Relaxed structures from a DFT study of these cases:
- the reaction Ru(PhEt)(Et-chd) → Ru(PhEt)* + Et-chd (Ru(PhEt)(Et-chd) = (1-ethyl-1,4-cyclohexadiene)(ethylbenzene)ruthenium) on amorphous TiO2 with 4.1 OH per nm²
- the reaction O-H* + Ru(PhEt)(Et-chd) → O-Ru(Et-chd)(PhEt·H)* (Ru(PhEt)(Et-chd) = (1-ethyl-1,4-cyclohexadiene)(ethylbenzene)ruthenium) on amorphous TiO2 with 4.1 OH per nm²
- the reaction O-H* + Ru(PhEt)(Et-chd) → O-Ru(PhEt)(Et-chd·H)* (Ru(PhEt)(Et-chd) = (1-ethyl-1,4-cyclohexadiene)(ethylbenzene)ruthenium) on amorphous TiO2 with 4.1 OH per nm²
- (1-ethyl-1,4-cyclohexadiene)(ethylbenzene)ruthenium adsorbed on amorphous TiO2 with 4.1 OH per nm²

They can include metastable forms and reference structures, such as a clean host or a free molecule. Learned potentials proposed many of the starting structures, and made any amorphous part.

A slab (C8H16O75RuTi36), relaxed in r2SCAN+rVV10 with the first 47 atoms held:
136
Lattice="13 0 0 -6.5 11.2583 0 0 0 35" pbc="T T F"
O 7.145 3.862 6
O -3.152 5.491 6.403
O 4.19 3.112 6.476
O 3.922 0.177 6.751
Ti 8.773 4.061 6.781
O -2.293 8.465 6.923
O 9.6 2.466 7.042
Ti 5.65 3.967 7.069
Ti -2.344 6.75 7.475
Ti 3.905 1.723 7.724
O 5.365 5.664 7.66
Ti -2.189 10.043 7.885
O -0.652 6.258 7.987
Ti 9.406 1.253 8.396
O 8.118 4.448 8.43
O 4.618 8.38 8.356
O 4.009 11.092 8.418
O 5.609 2.754 8.466
O 7.615 0.843 8.588
O 2.293 1.978 8.579
O -0.467 9.516 8.633
O -3.709 9.711 8.83
Ti 5.281 6.845 9.042
O 4.681 0.531 9.054
O -3.212 6.684 9.059
O 7.301 7.459 9.077
O 1.489 4.777 9.332
O 6.505 10.214 9.357
Ti 4.756 9.804 9.48
Ti 6.247 1.338 9.596
Ti 8.244 5.801 9.605
Ti 0.101 5.889 9.558
Ti -5.105 9.102 9.731
O 9.809 2.031 9.945
O 3.756 6.204 9.909
Ti 1.299 1.832 10.098
Ti 0.307 9.35 10.187
O 2.165 9.78 10.227
O -0.526 1.768 10.281
O 6.402 5.481 10.282
O 0.693 7.411 10.531
Ti 2.87 4.807 10.566
O -1.097 5.112 10.661
O 4.293 3.589 10.766
O 5.373 8.192 10.752
O -0.17 11.157 10.923
O 1.778 0.325 10.963
O 6.785 2.58 11.074
O 8.909 5.027 11.147
Ti 10.972 1.409 11.206
O -1.34 8.924 11.245
O 1.808 3.048 11.385
Ti 5.823 4.219 11.409
O 4.444 10.669 11.366
O -4.375 8.956 11.493
Ti -2.449 4.96 11.846
O 1.967 5.571 12.03
Ti 2.608 10.129 11.954
O 8.833 0.75 12.136
O 10.756 3.054 12.135
Ti 1.491 7.299 12.29
Ti 5.02 7.428 12.306
O 3.139 8.082 12.316
Ti -2.736 8.648 12.42
O 4.658 5.555 12.454
O 0.955 9.317 12.463
O -2.458 6.731 12.594
Ti -0.807 10.378 12.564
Ti -4.449 10.946 12.589
Ti 7.485 1.832 12.686
O -2.668 10.692 12.775
O 6.791 6.971 12.889
O 11.782 1.133 13.153
Ti 1.776 2.954 13.226
O 6.336 3.845 13.337
O 7.055 10.073 13.388
O 6.364 0.713 13.469
O 1.844 1.244 13.614
O -2.309 4.674 13.832
Ti 5.264 10.681 13.806
Ti -1.493 2.949 13.915
H 0.255 5.911 13.936
O 0.512 6.846 13.902
O 5.153 8.555 13.892
O 0.232 3.558 14.009
O 3.328 3.58 13.992
Ti 7.34 8.267 13.979
O -1.235 9.074 13.989
O 3.344 10.393 14.022
Ti 4.71 4.667 14.137
O -3.823 8.101 14.135
O 8.41 2.575 14.192
Ti -2.979 6.354 14.441
H 7.118 0.379 14.939
Ti 7.479 4.053 15.086
O 8.403 5.557 15.054
O 4.168 6.22 15.099
Ti -0.442 8.187 15.297
H 4.58 1.606 15.508
O 10.781 2.391 15.473
O 1.314 8.828 15.484
O 7.818 0.333 15.633
O -1.682 6.754 15.561
O 5.68 10.996 15.566
Ti 5.024 7.796 15.749
O 6.839 8.174 15.734
Ti 2.592 10.028 15.655
O 5.763 4.356 15.757
Ti 9.078 1.837 15.859
H 6.405 10.476 15.938
H 2.545 2.761 16.115
H 1.406 4.953 16.193
H 5.037 0.173 16.438
H 3.358 0.692 16.391
C 4.39 1.051 16.429
O 3.879 8.921 16.471
O 8.158 3.167 16.605
H 10.781 0.221 16.826
O 9.809 0.284 16.861
C 2.759 3.439 16.927
Ru 4.224 5.094 16.927
O -0.949 8.968 16.897
C 2.103 4.691 16.981
H 6.44 6.393 17.207
H -1.829 8.736 17.21
O 5.515 6.648 17.322
C 4.655 1.893 17.668
H 5.707 2.196 17.699
C 3.818 3.133 17.822
C 2.412 5.633 18
H 1.953 6.613 18.006
H 4.494 1.29 18.571
C 4.15 4.085 18.829
C 3.436 5.312 18.918
H 4.998 3.904 19.477
H 3.786 6.075 19.603

A slab (C8H16O75RuTi36), relaxed in r2SCAN+rVV10 with the first 47 atoms held:
136
Lattice="13 0 0 -6.5 11.2583 0 0 0 35" pbc="T T F"
O 7.145 3.862 6
O -3.152 5.491 6.403
O 4.19 3.112 6.476
O 3.922 0.177 6.751
Ti 8.773 4.061 6.781
O -2.293 8.465 6.923
O 9.6 2.466 7.042
Ti 5.65 3.967 7.069
Ti -2.344 6.75 7.475
Ti 3.905 1.723 7.724
O 5.365 5.664 7.66
Ti -2.189 10.043 7.885
O -0.652 6.258 7.987
Ti 9.406 1.253 8.396
O 8.118 4.448 8.43
O 4.618 8.38 8.356
O 4.009 11.092 8.418
O 5.609 2.754 8.466
O 7.615 0.843 8.588
O 2.293 1.978 8.579
O -0.467 9.516 8.633
O -3.709 9.711 8.83
Ti 5.281 6.845 9.042
O 4.681 0.531 9.054
O -3.212 6.684 9.059
O 7.301 7.459 9.077
O 1.489 4.777 9.332
O 6.505 10.214 9.357
Ti 4.756 9.804 9.48
Ti 6.247 1.338 9.596
Ti 8.244 5.801 9.605
Ti 0.101 5.889 9.558
Ti -5.105 9.102 9.731
O 9.809 2.031 9.945
O 3.756 6.204 9.909
Ti 1.299 1.832 10.098
Ti 0.307 9.35 10.187
O 2.165 9.78 10.227
O -0.526 1.768 10.281
O 6.402 5.481 10.282
O 0.693 7.411 10.531
Ti 2.87 4.807 10.566
O -1.097 5.112 10.661
O 4.293 3.589 10.766
O 5.373 8.192 10.752
O -0.17 11.157 10.923
O 1.778 0.325 10.963
O 6.778 2.577 11.086
Ti 10.976 1.417 11.212
O 8.887 5.042 11.156
O -1.382 8.96 11.222
O 1.812 3.061 11.352
Ti 5.824 4.223 11.414
O 4.453 10.667 11.374
O -4.374 8.871 11.46
Ti -2.463 4.966 11.833
Ti 2.625 10.128 11.988
O 8.83 0.75 12.135
O 10.714 3.074 12.111
O 1.952 5.524 12.061
Ti 1.484 7.299 12.301
Ti 5.042 7.432 12.307
O 3.128 8.067 12.335
O 4.663 5.562 12.443
Ti -2.77 8.614 12.389
O 0.925 9.295 12.446
O -2.432 6.738 12.581
Ti -0.812 10.357 12.57
Ti 7.47 1.805 12.689
Ti -4.461 11.156 12.678
O -2.744 10.66 12.815
O 6.793 6.997 12.883
O 11.78 1.198 13.112
Ti 1.763 3.181 13.193
O 6.325 3.86 13.349
O -5.827 10.164 13.444
O 6.325 0.708 13.471
O 1.87 1.451 13.62
Ti 5.177 10.664 13.696
O -2.357 4.679 13.805
O 5.187 8.612 13.845
Ti -1.507 2.955 13.884
H 0.241 5.937 13.95
O 0.519 6.867 13.915
O -1.259 9.043 13.94
O 0.199 3.675 13.965
O 3.298 3.718 14.036
Ti 7.361 8.329 13.953
O 3.204 10.346 14.027
Ti 4.737 4.735 14.149
O -3.809 8.102 14.115
O 8.381 2.568 14.191
Ti -2.985 6.353 14.437
H 7.066 0.403 15.002
Ti 7.479 4.059 15.101
O 8.406 5.558 15.067
O 4.236 6.312 15.073
Ti -0.508 8.22 15.322
O 10.768 2.432 15.446
O 5.579 10.959 15.53
H 4.551 1.726 15.576
O -1.686 6.73 15.562
O 1.212 8.835 15.616
O 7.777 0.359 15.68
Ti 5.059 7.898 15.738
O 6.889 8.188 15.692
Ti 2.536 10.033 15.681
O 5.77 4.401 15.774
H 6.517 10.94 15.751
Ti 9.08 1.838 15.853
H 2.513 2.908 16.144
H 1.434 5.132 16.157
H 3.302 0.833 16.444
H 4.973 0.292 16.523
C 4.337 1.178 16.497
O 3.822 8.91 16.471
H 10.823 0.185 16.638
O 8.165 3.171 16.607
O 9.85 0.29 16.797
O -1.175 9.067 16.821
C 2.734 3.596 16.945
Ru 4.242 5.212 16.924
C 2.113 4.867 16.961
H -2.095 8.882 17.034
H 6.477 6.483 17.155
O 5.557 6.743 17.305
C 4.59 2.026 17.736
H 5.648 2.306 17.788
C 3.777 3.286 17.856
H 2.009 6.82 17.93
C 2.436 5.825 17.961
H 4.394 1.435 18.638
C 4.122 4.253 18.846
C 3.437 5.498 18.9
H 4.959 4.066 19.506
H 3.8 6.268 19.57

A slab (C8H16O75RuTi36, net moment 2 μB), relaxed in r2SCAN+rVV10 with the first 47 atoms held:
136
Lattice="13 0 0 -6.5 11.2583 0 0 0 35" pbc="T T F"
O 7.145 3.862 6
O -3.152 5.491 6.403
O 4.19 3.112 6.476
O 3.922 0.177 6.751
Ti 8.773 4.061 6.781
O -2.293 8.465 6.923
O 9.6 2.466 7.042
Ti 5.65 3.967 7.069
Ti -2.344 6.75 7.476
Ti 3.905 1.723 7.724
O 5.365 5.664 7.66
Ti -2.189 10.043 7.885
O -0.652 6.258 7.987
Ti 9.406 1.253 8.396
O 8.118 4.448 8.43
O 4.618 8.38 8.356
O 4.009 11.092 8.418
O 5.609 2.754 8.466
O 7.615 0.843 8.588
O 2.293 1.978 8.579
O -0.467 9.516 8.633
O -3.709 9.711 8.83
Ti 5.281 6.845 9.042
O 4.681 0.531 9.054
O -3.212 6.684 9.059
O 7.301 7.459 9.077
O 1.489 4.777 9.332
O 6.505 10.214 9.358
Ti 4.756 9.804 9.48
Ti 6.247 1.338 9.596
Ti 8.244 5.801 9.605
Ti 0.102 5.889 9.558
Ti -5.104 9.102 9.731
O 9.808 2.031 9.945
O 3.756 6.204 9.909
Ti 1.299 1.832 10.098
Ti 0.307 9.35 10.187
O 2.165 9.78 10.227
O -0.526 1.768 10.281
O 6.402 5.481 10.282
O 0.693 7.411 10.531
Ti 2.87 4.807 10.566
O -1.097 5.112 10.661
O 4.293 3.589 10.766
O 5.373 8.192 10.752
O -0.17 11.157 10.923
O 1.778 0.325 10.963
O 6.772 2.587 11.094
Ti 10.977 1.425 11.213
O 8.889 5.033 11.152
O -1.425 8.974 11.173
O 1.821 3.066 11.331
Ti 5.815 4.239 11.436
O 4.489 10.703 11.393
O -4.403 8.761 11.457
Ti -2.46 4.951 11.824
Ti 2.624 10.101 12.002
O 10.7 3.071 12.139
O 1.925 5.474 12.086
O 8.813 0.756 12.15
Ti 1.465 7.314 12.324
Ti 5.036 7.422 12.29
Ti -2.759 8.581 12.291
O 4.641 5.563 12.42
O 3.122 8.038 12.353
O 0.877 9.283 12.398
O -2.418 6.743 12.529
Ti -0.743 10.474 12.6
Ti 2.108 0.066 12.711
Ti 7.542 1.881 12.698
O -2.719 10.65 12.731
O 6.798 6.971 12.848
O 11.83 1.234 13.153
Ti 1.815 3.387 13.167
O 6.326 3.94 13.394
O -5.743 10.288 13.403
O 6.376 0.74 13.488
O 2.028 1.632 13.597
Ti 5.18 10.684 13.599
O 5.271 8.695 13.699
O -2.31 4.719 13.803
Ti 7.432 8.384 13.773
O -1.258 9.049 13.8
Ti -1.477 2.994 13.901
O 0.23 3.714 13.972
H 0.255 5.993 14.035
O 0.545 6.916 13.961
O -3.741 8.143 14.043
O 3.203 10.345 14.037
O 3.282 3.935 14.128
O 8.416 2.651 14.213
Ti 4.775 4.895 14.198
Ti -2.961 6.399 14.416
H 7.067 0.497 15.041
O 4.422 6.562 15.02
Ti 7.485 4.143 15.13
O 8.454 5.617 15.063
Ti -0.602 8.345 15.3
O 10.824 2.442 15.464
O 7.04 8.285 15.519
O -1.687 6.803 15.562
O 5.551 10.469 15.573
O 7.791 0.454 15.702
Ti 5.162 8.261 15.671
O 1.085 8.955 15.653
Ti 2.499 10.077 15.688
H 6.507 10.528 15.703
H 3.544 2.407 15.825
O 5.805 4.563 15.825
Ti 9.099 1.909 15.864
H 1.762 4.39 15.976
O 3.678 8.901 16.482
H 1.238 1.941 16.624
O 8.207 3.247 16.622
O -1.425 9.313 16.624
H 10.806 0.173 16.741
H 2.26 0.506 16.747
H 1.713 6.765 16.739
H -2.373 9.183 16.726
O 9.844 0.319 16.806
C 3.358 2.355 16.899
C 2.325 4.676 16.854
Ru 4.33 5.586 16.923
H 6.601 6.836 17.013
C 2.101 1.513 17.138
O 5.696 7.101 17.231
C 2.263 6.024 17.309
H 4.227 1.879 17.357
C 3.21 3.746 17.446
H 1.864 1.434 18.201
C 3.038 6.441 18.411
C 4.006 4.185 18.554
H 3.072 7.488 18.679
H 4.755 3.517 18.962
C 3.909 5.502 19.038
H 4.602 5.843 19.796

A slab (C16H28O75RuTi36), relaxed in r2SCAN+rVV10 with the first 47 atoms held:
156
Lattice="13 0 0 -6.5 11.2583 0 0 0 35" pbc="T T F"
O 7.145 3.862 6
O -3.152 5.491 6.403
O 4.19 3.112 6.476
O 3.922 0.177 6.751
Ti 8.773 4.061 6.781
O -2.293 8.465 6.923
O 9.6 2.466 7.042
Ti 5.65 3.967 7.07
Ti -2.344 6.75 7.476
Ti 3.905 1.723 7.724
O 5.365 5.664 7.66
Ti -2.189 10.043 7.885
O -0.652 6.258 7.987
Ti 9.406 1.253 8.396
O 8.118 4.448 8.43
O 4.618 8.38 8.356
O 4.009 11.092 8.418
O 5.609 2.754 8.466
O 7.615 0.843 8.588
O 2.293 1.978 8.579
O -0.467 9.516 8.633
O -3.709 9.711 8.83
Ti 5.281 6.845 9.042
O 4.681 0.531 9.054
O -3.212 6.684 9.059
O 7.301 7.459 9.077
O 1.489 4.777 9.332
O 6.505 10.214 9.358
Ti 4.756 9.804 9.48
Ti 6.247 1.338 9.596
Ti 8.244 5.801 9.605
Ti 0.102 5.889 9.558
Ti -5.104 9.102 9.731
O 9.808 2.031 9.946
O 3.756 6.204 9.909
Ti 1.299 1.832 10.098
Ti 0.307 9.35 10.187
O 2.165 9.78 10.227
O -0.526 1.768 10.281
O 6.402 5.481 10.282
O 0.693 7.411 10.531
Ti 2.87 4.807 10.566
O -1.097 5.112 10.661
O 4.293 3.589 10.766
O 5.373 8.192 10.752
O -0.17 11.157 10.923
O 1.778 0.325 10.963
O 6.779 2.569 11.08
Ti 10.988 1.423 11.196
O 8.904 5.041 11.156
O 1.809 3.08 11.34
O -1.388 8.978 11.251
O 4.392 10.721 11.281
Ti 5.808 4.258 11.446
O -4.38 8.748 11.427
Ti -2.453 4.956 11.841
Ti 2.661 10.114 11.961
O 10.71 3.059 12.143
O 1.961 5.507 12.104
O 8.77 0.716 12.16
Ti 1.493 7.289 12.308
Ti -2.812 8.575 12.33
O 4.683 5.576 12.381
Ti 5.057 7.494 12.352
O 3.121 8.121 12.365
O 0.934 9.354 12.431
O -2.436 6.761 12.541
Ti -0.756 10.416 12.628
Ti 2.139 0.09 12.721
Ti 7.456 1.83 12.68
O -2.708 10.641 12.685
O 6.79 6.978 12.985
O 11.901 1.182 13.091
Ti 1.867 3.406 13.208
O 6.343 3.893 13.326
O 6.262 0.735 13.488
O 5.429 8.96 13.466
O 2.137 1.654 13.583
O -5.619 10.328 13.568
O -2.243 4.737 13.803
O 0.488 6.912 13.848
Ti -1.458 3.004 13.879
O 0.254 3.683 13.945
O -1.225 9.144 13.894
Ti 5.393 10.789 13.895
H 0.246 5.981 13.982
Ti 7.317 8.362 13.982
O 3.465 10.472 14.017
O 8.388 2.589 14.132
O -3.796 8.175 14.063
O 3.257 4.014 14.229
Ti 4.786 4.931 14.206
Ti -2.938 6.432 14.446
O 4.397 6.663 14.705
H 7.101 0.349 14.994
O 8.501 5.604 15.037
Ti 7.496 4.135 15.061
H -2.975 10.255 15.239
O 10.802 2.398 15.39
Ti -0.466 8.36 15.387
O 1.39 8.859 15.455
H 2.154 0.069 15.572
O 7.864 0.33 15.602
O -1.683 6.855 15.58
Ti 2.693 10.016 15.643
O 5.784 11.092 15.646
O 5.867 4.585 15.709
O 6.74 8.169 15.694
H 4.723 1.101 15.782
Ti 9.081 1.854 15.792
C -3.442 10.872 16.005
Ti 5.041 7.578 16.149
H 6.256 10.372 16.092
C 4.028 0.655 16.486
O 3.98 8.979 16.479
O 8.19 3.175 16.552
O -1.01 9.306 16.678
O 9.827 0.338 16.844
H 10.799 0.309 16.858
H -4.052 8.988 17.053
C -3.749 10.02 17.206
H 5.458 5.647 17.415
O 5.11 6.53 17.621
C 3.846 1.264 17.717
H 0.954 10.899 17.836
H 4.397 2.163 17.966
H 6.492 9.458 18.178
Ru -1.805 10.497 18.207
H 6.71 1.963 18.328
H 0.749 8.473 18.312
C -4.007 10.594 18.456
C 3.084 0.615 18.734
C 0.385 10.562 18.692
H 6.362 11.004 19.029
C 0.415 9.113 19.127
C 6.683 9.964 19.126
H -1.509 7.915 19.271
C 6.579 1.708 19.383
C 6.303 0.242 19.529
H -4.532 8.822 19.519
C -1.041 8.874 19.46
C -4.831 9.874 19.482
H 2.938 1.084 19.699
H 8.707 1.553 19.761
H 5.734 2.292 19.763
H 6.066 9.482 19.885
H 1.085 8.941 19.983
H 8.04 3.165 20.051
C 7.845 2.096 20.152
C -1.641 9.827 20.29
H -4.66 10.302 20.473
H -2.594 9.62 20.759
C -0.787 10.958 20.815
H 7.752 1.866 21.216
H 5.102 0.457 21.309
H -0.019 10.628 21.533

A slab (C16H28O75RuTi36), relaxed in r2SCAN+rVV10 with the first 47 atoms held:
156
Lattice="13 0 0 -6.5 11.2583 0 0 0 35" pbc="T T F"
O 7.145 3.862 6
O -3.152 5.491 6.403
O 4.19 3.112 6.476
O 3.922 0.177 6.751
Ti 8.773 4.061 6.781
O -2.293 8.465 6.923
O 9.6 2.466 7.042
Ti 5.65 3.967 7.07
Ti -2.344 6.75 7.476
Ti 3.905 1.723 7.724
O 5.365 5.664 7.66
Ti -2.189 10.043 7.885
O -0.652 6.258 7.987
Ti 9.406 1.253 8.396
O 8.118 4.448 8.43
O 4.618 8.38 8.356
O 4.009 11.092 8.418
O 5.609 2.754 8.466
O 7.615 0.843 8.588
O 2.293 1.978 8.579
O -0.467 9.516 8.633
O -3.709 9.711 8.83
Ti 5.281 6.845 9.042
O 4.681 0.531 9.054
O -3.212 6.684 9.059
O 7.301 7.459 9.077
O 1.489 4.777 9.332
O 6.505 10.214 9.358
Ti 4.756 9.804 9.48
Ti 6.247 1.338 9.596
Ti 8.244 5.801 9.605
Ti 0.102 5.889 9.558
Ti -5.104 9.102 9.731
O 9.808 2.031 9.946
O 3.756 6.204 9.909
Ti 1.299 1.832 10.098
Ti 0.307 9.35 10.187
O 2.165 9.78 10.227
O -0.526 1.768 10.281
O 6.402 5.481 10.282
O 0.693 7.411 10.531
Ti 2.87 4.807 10.566
O -1.097 5.112 10.661
O 4.293 3.589 10.766
O 5.373 8.192 10.752
O -0.17 11.157 10.923
O 1.778 0.325 10.963
O 6.781 2.571 11.079
Ti 10.989 1.423 11.196
O 8.905 5.042 11.156
O 1.808 3.082 11.338
O -1.388 8.98 11.263
O 4.39 10.723 11.275
Ti 5.806 4.26 11.448
O -4.39 8.75 11.434
Ti -2.452 4.957 11.841
Ti 2.668 10.11 11.96
O 10.707 3.059 12.146
O 1.963 5.507 12.107
O 8.77 0.709 12.167
Ti 1.495 7.291 12.308
Ti -2.822 8.575 12.329
O 4.68 5.582 12.376
Ti 5.065 7.498 12.355
O 3.125 8.125 12.369
O 0.936 9.352 12.43
O -2.441 6.764 12.54
Ti -0.751 10.409 12.633
Ti 2.139 0.095 12.725
Ti 7.456 1.826 12.676
O -2.71 10.633 12.699
O 6.795 6.975 12.986
O 11.911 1.184 13.083
Ti 1.872 3.416 13.206
O 6.334 3.9 13.327
O 5.46 8.977 13.449
O 6.247 0.743 13.478
O 2.15 1.663 13.574
O -5.589 10.343 13.623
O -2.222 4.745 13.8
O 0.476 6.909 13.835
Ti -1.452 3.003 13.877
O 0.262 3.681 13.949
O -1.202 9.163 13.93
Ti 5.404 10.801 13.909
H 0.232 5.978 13.965
Ti 7.322 8.361 13.982
O 3.492 10.474 14.026
O 8.383 2.597 14.122
O -3.784 8.182 14.069
O 3.262 4.018 14.236
Ti 4.787 4.944 14.205
Ti -2.929 6.432 14.45
O 4.405 6.681 14.695
H 7.092 0.342 14.984
O 8.514 5.595 15.033
Ti 7.492 4.134 15.06
H -2.943 10.262 15.058
H 4.348 1.367 15.266
O 10.792 2.405 15.379
Ti -0.441 8.35 15.403
O 1.415 8.835 15.429
O 7.877 0.318 15.562
O -1.677 6.862 15.585
Ti 2.699 10.012 15.647
O 5.797 11.148 15.649
O 5.865 4.596 15.708
O 6.757 8.145 15.689
Ti 9.074 1.848 15.782
C -3.183 10.837 15.942
C 3.822 0.881 16.076
H 6.439 10.562 16.075
Ti 5.05 7.584 16.151
O 8.168 3.158 16.544
O 3.997 8.989 16.478
O -0.96 9.313 16.705
O 9.824 0.34 16.836
H -4.244 9.162 16.835
H 10.796 0.312 16.859
C -3.902 10.181 16.978
C 3.705 1.48 17.346
H 5.467 5.657 17.427
H 4.16 2.446 17.526
O 5.103 6.535 17.622
Ru -1.913 10.758 17.8
H 7.198 0.548 17.867
H 1.25 9.391 17.944
H 6.217 9.926 18.158
C -4.123 10.837 18.216
C 2.94 0.864 18.385
C 0.152 11.143 18.529
H 6.07 2.465 18.725
H -0.417 7.986 18.704
C 0.779 9.807 18.836
H 12.833 0.231 18.978
C 6.56 10.425 19.067
H 2.834 1.365 19.339
H -4.74 9.118 19.302
C -4.943 10.192 19.29
C 5.76 0.474 19.435
C -0.283 8.826 19.386
C 5.759 1.96 19.644
C -1.575 9.591 19.558
H 1.585 9.969 19.563
H -2.428 8.966 19.827
H 4.764 2.329 19.912
H 5.98 10.017 19.895
H -4.643 10.591 20.263
H 0.037 8.414 20.353
H 7.748 1.988 20.514
C -1.324 10.791 20.466
C 6.739 2.319 20.766
H 6.764 3.399 20.922
H -2.248 11.207 20.877
H -0.648 10.585 21.314
H 6.453 1.848 21.708

A slab (C16H28O75RuTi36), relaxed in r2SCAN+rVV10 with the first 47 atoms held:
156
Lattice="13 0 0 -6.5 11.2583 0 0 0 35" pbc="T T F"
O 7.145 3.862 6
O -3.152 5.491 6.403
O 4.19 3.112 6.476
O 3.922 0.177 6.751
Ti 8.773 4.061 6.781
O -2.293 8.465 6.923
O 9.6 2.466 7.042
Ti 5.65 3.967 7.07
Ti -2.344 6.75 7.476
Ti 3.905 1.723 7.724
O 5.365 5.664 7.66
Ti -2.189 10.043 7.885
O -0.652 6.258 7.987
Ti 9.406 1.253 8.396
O 8.118 4.448 8.43
O 4.618 8.38 8.356
O 4.009 11.092 8.418
O 5.609 2.754 8.466
O 7.615 0.843 8.588
O 2.293 1.978 8.579
O -0.467 9.516 8.633
O -3.709 9.711 8.83
Ti 5.281 6.845 9.042
O 4.681 0.531 9.054
O -3.212 6.684 9.059
O 7.301 7.459 9.077
O 1.489 4.777 9.332
O 6.505 10.214 9.358
Ti 4.756 9.804 9.48
Ti 6.247 1.338 9.596
Ti 8.244 5.801 9.605
Ti 0.102 5.889 9.558
Ti -5.104 9.102 9.731
O 9.808 2.031 9.946
O 3.756 6.204 9.909
Ti 1.299 1.832 10.098
Ti 0.307 9.35 10.187
O 2.165 9.78 10.227
O -0.526 1.768 10.281
O 6.402 5.481 10.282
O 0.693 7.411 10.531
Ti 2.87 4.807 10.566
O -1.097 5.112 10.661
O 4.293 3.589 10.766
O 5.373 8.192 10.752
O -0.17 11.157 10.923
O 1.778 0.325 10.963
O 6.779 2.57 11.078
Ti 10.988 1.422 11.195
O 8.902 5.038 11.155
O -1.395 8.983 11.247
O 1.81 3.08 11.342
O 4.391 10.722 11.277
Ti 5.807 4.26 11.447
O -4.385 8.759 11.433
Ti -2.454 4.956 11.839
Ti 2.663 10.114 11.959
O 10.711 3.057 12.143
O 1.96 5.511 12.102
O 8.776 0.717 12.158
Ti 1.495 7.291 12.306
Ti -2.815 8.577 12.334
O 4.68 5.579 12.377
Ti 5.062 7.497 12.353
O 3.121 8.124 12.364
O 0.932 9.355 12.43
O -2.44 6.761 12.536
Ti -0.761 10.42 12.619
Ti 2.136 0.089 12.729
Ti 7.461 1.83 12.675
O -2.709 10.646 12.696
O 6.787 6.978 12.992
O 11.906 1.181 13.091
Ti 1.868 3.401 13.21
O 6.339 3.896 13.327
O 6.271 0.732 13.479
O 5.444 8.975 13.45
O 2.131 1.652 13.593
O -5.6 10.337 13.619
O -2.237 4.739 13.798
O 0.483 6.909 13.847
Ti -1.455 3.006 13.878
O 0.255 3.686 13.947
O -1.234 9.133 13.878
Ti 5.4 10.794 13.903
H 0.241 5.977 13.975
Ti 7.317 8.361 13.995
O 3.47 10.471 14.016
O 8.388 2.592 14.126
O -3.797 8.166 14.063
O 3.256 4.016 14.229
Ti 4.781 4.941 14.203
Ti -2.94 6.43 14.444
O 4.379 6.676 14.696
H 7.097 0.346 14.994
O 8.509 5.593 15.037
Ti 7.487 4.136 15.06
H 4.567 0.005 15.319
O 10.799 2.405 15.387
Ti -0.466 8.346 15.351
O 1.388 8.849 15.435
O 7.866 0.325 15.596
O -1.679 6.851 15.577
Ti 2.681 10.018 15.632
O 5.867 4.613 15.703
O 6.718 8.143 15.689
O 5.761 11.098 15.66
H 3.483 1.271 15.846
Ti 9.078 1.853 15.782
H -3.337 9.639 16.148
H 6.259 10.397 16.108
C 4.026 0.38 16.186
Ti 5.016 7.573 16.156
O 8.172 3.16 16.549
O 3.954 8.977 16.492
H -4.477 10.905 16.609
O -0.975 9.31 16.66
C -3.438 10.56 16.723
O 9.835 0.344 16.836
H 10.81 0.314 16.814
H 5.882 1.342 16.962
C 4.991 0.797 17.26
H 5.397 5.631 17.427
O 5.046 6.515 17.621
H 7.177 9.415 17.741
H -3.679 8.228 18.179
C -3.165 10.305 18.196
H 1.023 7.983 18.293
Ru -1 10.25 18.448
H 2.17 10.181 18.425
H 2.337 0.994 18.612
C 4.536 0.956 18.574
H 7.887 1.498 18.674
C -3.927 9.124 18.76
C 7.554 9.326 18.76
C 3.193 0.377 18.934
C 0.634 8.74 18.966
C 1.266 9.996 18.991
H 5.051 1.638 19.242
H 7.045 8.473 19.213
H -5.728 10.226 19.313
H -1.015 7.491 19.638
C 7.778 1.163 19.709
C -0.538 8.459 19.703
C 0.668 11.049 19.722
H -3.613 8.931 19.79
H 9.847 0.532 19.887
H 3.112 0.234 20.016
H 7.103 1.868 20.199
C 9.143 1.189 20.398
H 9.554 2.199 20.384
C -1.08 9.489 20.52
C -0.461 10.751 20.549
H 5.597 0.288 21.138
H -1.961 9.308 21.121
H 9.066 0.865 21.438
